Relaxed surfaces of AgIn3Sb2Te2 (P-4m2)

Miller indices refer to the conventional cell with roughly a = 4.7 Å, c = 13.0 Å. A slab's termination, or an adsorbate's site, needn't be the most stable one. Unless it was free, the lattice is the bulk crystal's, which may come from another functional.

A (001) slab (4 Ag, 12 In, 8 Sb and 8 Te atoms), relaxed in r2SCAN+rVV10 with the first 18 atoms held:
32
Lattice="6.3932 0 0 0 6.3932 0 0 0 40.1453" pbc="T T F"
In 0 0 13.636
In 3.197 3.197 13.636
Sb 4.795 1.598 15.258
Sb 1.598 4.795 15.258
In 3.197 0 16.872
In 0 3.197 16.872
Te 1.598 1.598 18.515
Te 4.795 4.795 18.515
Ag 0 0 20.073
Ag 3.197 3.197 20.073
Te 4.795 1.598 21.63
Te 1.598 4.795 21.63
In 3.197 0 23.274
In 0 3.197 23.274
Sb 1.598 1.598 24.888
Sb 4.795 4.795 24.888
In 0 0 26.509
In 3.197 3.197 26.509
Ag 0 0 8.469
Te 4.557 1.836 8.589
Te 1.836 4.557 8.589
In 3.197 0 10.3
In 0 3.197 10.3
Sb 1.586 1.586 11.971
Sb 4.807 4.807 11.971
Sb 4.783 1.61 28.174
Sb 1.61 4.783 28.174
In 3.197 0 29.846
In 0 3.197 29.846
Te 1.36 1.36 31.556
Te 5.033 5.033 31.556
Ag 3.197 3.197 31.676
